Relaxed crystal structures

KPt2Cd4 (P4/mmm), relaxed in r2SCAN:
{"group": "P4/mmm", "cell": {"a": 4.148, "c": 10.173}, "sites": [["K", "1a", 0, 0, 0], ["Pt", "1b", 0, 0, 0.5], ["Pt", "1d", 0.5, 0.5, 0.5], ["Cd", "4i", 0, 0.5, 0.3071]]}

PdAgCd2 (P4/mmm), relaxed in r2SCAN:
{"group": "P4/mmm", "cell": {"a": 3.262, "c": 6.706}, "sites": [["Pd", "1a", 0, 0, 0], ["Ag", "1b", 0, 0, 0.5], ["Cd", "2h", 0.5, 0.5, 0.2376]]}

MgPd2Cd (P4/mmm), no spin, relaxed in r2SCAN:
{"group": "P4/mmm", "cell": {"a": 3.039, "c": 7.046}, "sites": [["Cd", "1a", 0, 0, 0], ["Mg", "1b", 0, 0, 0.5], ["Pd", "2h", 0.5, 0.5, 0.2631]]}

Pd2AgCd3 (P4/mmm), relaxed in r2SCAN:
{"group": "P4/mmm", "cell": {"a": 3.066, "c": 11.211}, "sites": [["Ag", "1a", 0, 0, 0], ["Cd", "2h", 0.5, 0.5, 0.1788], ["Pd", "2g", 0, 0, 0.3392], ["Cd", "1d", 0.5, 0.5, 0.5]]}

Mg2Pd3AgCd2 (P4/mmm), relaxed in r2SCAN:
{"group": "P4/mmm", "cell": {"a": 3.139, "c": 13.605}, "sites": [["Ag", "1a", 0, 0, 0], ["Cd", "2h", 0.5, 0.5, 0.1396], ["Pd", "2g", 0, 0, 0.268], ["Mg", "2h", 0.5, 0.5, 0.3822], ["Pd", "1b", 0, 0, 0.5]]}

Pd3AgCd4 (P4/mmm), no spin, relaxed in r2SCAN:
{"group": "P4/mmm", "cell": {"a": 3.054, "c": 14.91}, "sites": [["Ag", "1a", 0, 0, 0], ["Cd", "2h", 0.5, 0.5, 0.1352], ["Pd", "2g", 0, 0, 0.2564], ["Cd", "2h", 0.5, 0.5, 0.3781], ["Pd", "1b", 0, 0, 0.5]]}

Pt2AuCd3 (P4/mmm), relaxed in r2SCAN:
{"group": "P4/mmm", "cell": {"a": 3.01, "c": 11.655}, "sites": [["Au", "1a", 0, 0, 0], ["Cd", "2h", 0.5, 0.5, 0.177], ["Pt", "2g", 0, 0, 0.3372], ["Cd", "1d", 0.5, 0.5, 0.5]]}

Pd3AuCd4 (P4/mmm), relaxed in r2SCAN:
{"group": "P4/mmm", "cell": {"a": 3.121, "c": 14.298}, "sites": [["Au", "1a", 0, 0, 0], ["Cd", "2h", 0.5, 0.5, 0.1344], ["Pd", "2g", 0, 0, 0.2566], ["Cd", "2h", 0.5, 0.5, 0.378], ["Pd", "1b", 0, 0, 0.5]]}
